Crystal record: Ba2Pd4As2BiSb (Cmcm)

Ba2Pd4As2BiSb was modelled from BaPd2AsSb (I4/mmm; itself a constructed crystal) by replacing 50% of the Sb by Bi in an ordered pattern.

The geometry is from r2SCAN (VASP, 520 eV cutoff) under symmetry constraints. Values from PBEsol (VASP) and the machine-learned potential PET-OMat-S follow a separate relaxation.

Computing times, on virtual CPUs of a shared AMD EPYC server
Method | k-points | One run
r2SCAN (VASP) | 5×5×5 | 4.1 min on 16 CPUs
PBEsol (VASP) | 5×5×5 | 4.2 min on 8 CPUs
MS-PBEl (VASP) | 5×5×5 | 6 min on 8 CPUs
LAK (VASP) | 5×5×5 | 9.9 min on 6 CPUs
PET-OMat-S | n/a | under 1 s on 1 CPU
One run is the wall time to compute the 20-atom cell from scratch, at fixed geometry with those k-points, plus any analysis of its bands, orbitals and charges, which differs between methods.

The density of states is a broadened average over interpolated bands, and can be 20% or more from the value at the Fermi level itself.

Property | Method and value
Formation energy (eV/atom) | r2SCAN gives −0.806, PBEsol gives −0.754, PET-OMat-S gives −0.720
Volume per atom (Å³) | r2SCAN gives 23.54, PBEsol gives 22.65, PET-OMat-S gives 24.06
Bulk modulus (GPa) | PET-OMat-S gives 66
Density of states within 0.4 eV of E_F (states/eV per atom) | r2SCAN gives 0.41, PBEsol gives 0.44

It has no band gap in r2SCAN.

At 0 K, PET-OMat-S finds no imaginary vibration in a supercell of 80 atoms.

data_Ba2Pd4As2BiSb
_symmetry_space_group_name_H-M 'Cmcm'
_symmetry_Int_Tables_number 63
_cell_length_a 6.622
_cell_length_b 21.478
_cell_length_c 6.621
_cell_angle_alpha 90
_cell_angle_beta 90
_cell_angle_gamma 90
loop_
_atom_site_label
_atom_site_fract_x
_atom_site_fract_y
_atom_site_fract_z
As1 0.2531 0 0
Pd1 0.25 0.25 0
Pd2 0 0.044 0.25
Pd3 0 0.4496 0.25
Bi1 0 0.1764 0.25
Sb1 0 0.3197 0.25
Ba1 0 0.1198 0.75
Ba2 0 0.6189 0.25